Relaxed structures from a DFT study of an O vacancy holding one H in amorphous Ga-Zn oxide (Ga:Zn = 1:2)

They can include metastable forms and reference structures, such as a clean host or a free molecule. Learned potentials proposed many of the starting structures, and made any amorphous part.

A periodic cell (Ga24HO83Zn48, charge +1), relaxed in HSE06:
156
Lattice="12.5407 0 0 0 12.5407 0 0 0 12.5407" pbc="T T T"
Zn 11.216 7.212 0.048
Zn 2.116 11.061 0.035
O 11.831 0.608 0.116
O 6.971 11.513 0.066
Ga 7.25 7.737 0.21
O 6.83 3.074 0.444
O 0.364 10.307 0.421
O 8.895 1.219 0.626
Zn 1.01 3.898 0.579
Ga 5.57 10.473 0.584
O 9.639 6.422 0.939
O 4.523 1.485 0.956
Ga 10.201 4.676 1.023
O 1.908 5.618 1.027
Ga 11.669 11.533 1.039
O 9.989 10.867 1.08
Zn 2.671 1.047 1.2
Zn 7.086 4.811 1.263
Ga 3.221 6.909 1.342
Zn 8.374 11.886 1.33
O 11.926 4.49 1.619
O 12.211 7.396 1.693
Zn 0.752 8.938 1.718
Zn 12.113 1.658 1.777
O 1.42 2.428 1.909
O 7.362 7.934 2.056
Ga 8.919 2.044 2.248
O 8.921 3.912 2.209
O 2.573 8.375 2.166
O 2.43 11.902 2.195
O 4.75 6.665 2.338
O 5.273 10.027 2.336
Zn 5.453 2.075 2.512
Ga 0.307 5.891 2.518
Zn 9.177 7.3 2.712
O 12.213 12.27 2.671
O 4.149 3.582 2.779
Ga 5.703 8.269 2.813
O 10.562 1.702 2.989
O 7.309 1.721 3.099
Zn 4.068 11.326 3.12
Ga 2.355 3.363 3.231
O 6.645 4.873 3.151
O 7.931 11.404 3.279
Ga 4.872 5.136 3.44
O 0.576 9.725 3.515
O 1.566 4.961 3.565
Ga 1.215 11.47 3.569
O 9.898 8.81 3.663
O 5.089 0.334 3.85
Ga 8.226 4.503 3.963
Zn 2.362 8.889 4.027
Ga 6.94 0.184 4.058
Ga 11.182 0.402 4.204
O 9.27 5.943 4.16
Zn 11.717 8.557 4.214
O 12.334 6.665 4.286
Ga 8.987 10.219 4.313
O 5.304 8.365 4.601
O 2.857 10.737 4.553
O 2.507 2.461 4.83
O 10.261 11.435 4.936
O 4.093 5.442 5.025
O 0.387 12.374 5.056
Zn 10.882 5.775 5.182
Zn 1.442 5.948 5.232
Zn 4.118 1.233 5.286
O 8.207 3.447 5.462
O 2.219 7.761 5.624
Zn 4.211 7.226 5.701
Zn 6.064 9.68 5.691
O 7.332 0.611 5.807
O 10.69 1.323 5.763
O 7.962 9.78 5.817
Zn 1.265 1.343 5.866
O 5.125 2.756 5.922
Zn 3.498 3.866 5.986
O 11.588 4.247 6.089
O 12.113 9.162 6.13
Ga 6.872 2.415 6.236
Zn 10.07 3.036 6.231
Zn 11.883 11.072 6.205
Zn 9.337 0.117 6.301
Zn 3.263 11.103 6.403
H 9.197 6.73 6.618
O 2.944 0.483 6.677
O 5.274 10.972 6.85
O 1.913 4.851 6.87
O 10.097 6.582 6.926
Ga 1.217 8.643 6.945
Ga 0.302 3.937 7.389
O 0.678 2.157 7.495
Zn 11.053 8.238 7.523
O 4.349 7.021 7.567
Zn 7.87 8.823 7.571
O 2.132 10.067 7.582
Zn 6.857 11.966 7.607
O 8.699 12.098 7.948
O 11.424 11.617 7.964
O 6.807 2.035 8.081
O 9.496 3.291 8.083
Zn 3.036 5.907 8.217
O 0.282 7.628 8.166
Zn 12.052 0.844 8.448
Zn 10.087 5.102 8.425
Ga 2.649 0.925 8.466
O 9.617 9.196 8.478
Ga 5.804 7.589 8.565
Zn 4.846 10.636 8.776
Ga 9.905 11.067 8.849
O 3.405 2.529 8.949
O 11.983 4.6 8.945
Ga 8.274 2.51 9.135
Zn 5.265 2.261 9.187
O 1.19 0.194 9.324
Zn 1.9 10.904 9.334
O 3.681 12.057 9.267
Zn 0.345 6.238 9.478
O 4.989 8.938 9.648
O 6.624 11.2 9.551
O 5.965 6.195 9.726
O 2.226 5.461 9.82
O 9.336 6.162 9.789
O 11.448 1.617 10.11
Zn 9.61 7.965 10.12
Zn 2.63 3.607 10.411
O 7.565 3.635 10.412
Zn 7.655 5.548 10.409
O 8.514 1.304 10.558
Zn 11.57 3.466 10.59
Zn 6.705 9.566 10.603
O 9.864 11.365 10.626
O 1.968 9.677 10.81
O 5.492 1.291 10.867
Zn 7.095 12.518 10.898
Zn 3.994 0.018 11.146
Zn 0.639 1.128 11.128
Zn 0.283 8.934 11.17
Zn 3.813 8.925 11.238
Zn 10.289 0.593 11.308
Zn 4.997 5.787 11.342
O 0.21 6.885 11.297
O 10.947 8.704 11.332
O 0.926 3.213 11.357
O 8.236 8.653 11.438
O 4.26 3.97 11.504
Zn 1.946 6.209 11.629
Ga 8.348 2.68 11.903
O 2.243 0.405 11.959
O 10.02 3.645 12.032
Zn 9.647 10.002 11.96
O 3.633 7.107 12.062
Ga 5.221 2.585 12.205
O 4.052 10.838 12.166
O 6.833 5.998 12.337
O 5.798 8.825 12.322
